Relaxed surfaces of Ru3PdAl4 (Pmmm)

Miller indices refer to the conventional cell with roughly a = 3.1 Å, b = 4.2 Å, c = 8.5 Å. A slab's termination, or an adsorbate's site, needn't be the most stable one. Unless it was free, the lattice is the bulk crystal's, which may come from another functional.

A (001) slab (4 Al, 1 Pd and 3 Ru atoms), relaxed in RPBE with the first 4 atoms held:
8
Lattice="3.0728 0 0 0 4.2546 0 0 0 20.8818" pbc="T T F"
Ru 0 2.127 6.029
Al 1.536 0 6.05
Ru 0 0 8.15
Al 1.536 2.127 8.15
Al 1.536 0 10.208
Ru 0 2.127 10.287
Pd 0 0 12.406
Al 1.536 2.127 12.352

A (001) slab (4 Al, 1 Pd and 3 Ru atoms), relaxed in RPBE with the first 4 atoms held:
8
Lattice="3.0728 0 0 0 4.2546 0 0 0 20.8818" pbc="T T F"
Pd 0 0 5.954
Al 1.536 2.127 5.988
Ru 0 2.127 8.041
Al 1.536 0 8.181
Ru 0 0 10.207
Al 1.536 2.127 10.213
Al 1.536 0 12.311
Ru 0 2.127 12.332

A (001) slab with CO added as an adsorbate (8 Al, 1 C, 1 O, 2 Pd and 6 Ru atoms), relaxed in RPBE with the first 8 atoms held:
18
Lattice="3.0728 4.2546 0 -3.0728 4.2546 0 0 0 20.8818" pbc="T T F"
Pd 0 0 5.954
Al -1.536 2.127 5.988
Al 1.536 2.127 5.988
Pd 0 4.255 5.954
Ru 0 2.127 8.041
Ru 0 6.382 8.041
Al -1.536 4.255 8.181
Al 1.536 4.255 8.181
Al -1.514 2.122 10.213
Al 1.514 2.122 10.213
Ru 0 4.266 10.214
Ru 0 8.488 10.215
Al -1.537 4.245 12.322
Al 1.537 4.245 12.322
Ru 0 6.373 12.281
Ru 0 2.119 12.507
C 0 2.114 14.398
O 0 2.111 15.562

A (001) slab with CO added as an adsorbate (8 Al, 1 C, 1 O, 2 Pd and 6 Ru atoms), relaxed in RPBE with the first 8 atoms held:
18
Lattice="3.0728 4.2546 0 -3.0728 4.2546 0 0 0 20.8818" pbc="T T F"
Pd 0 0 5.954
Al -1.536 2.127 5.988
Al 1.536 2.127 5.988
Pd 0 4.255 5.954
Ru 0 2.127 8.041
Ru 0 6.382 8.041
Al -1.536 4.255 8.181
Al 1.536 4.255 8.181
Ru 0.001 0.002 10.224
Al -1.535 2.129 10.154
Al 1.536 2.13 10.232
Ru 0 4.256 10.224
Al -1.537 4.213 12.304
Al 1.536 4.303 12.304
Ru 0.019 2.131 12.41
Ru -0.023 6.386 12.406
C -1.526 6.387 13.811
O 1.525 2.133 15.003
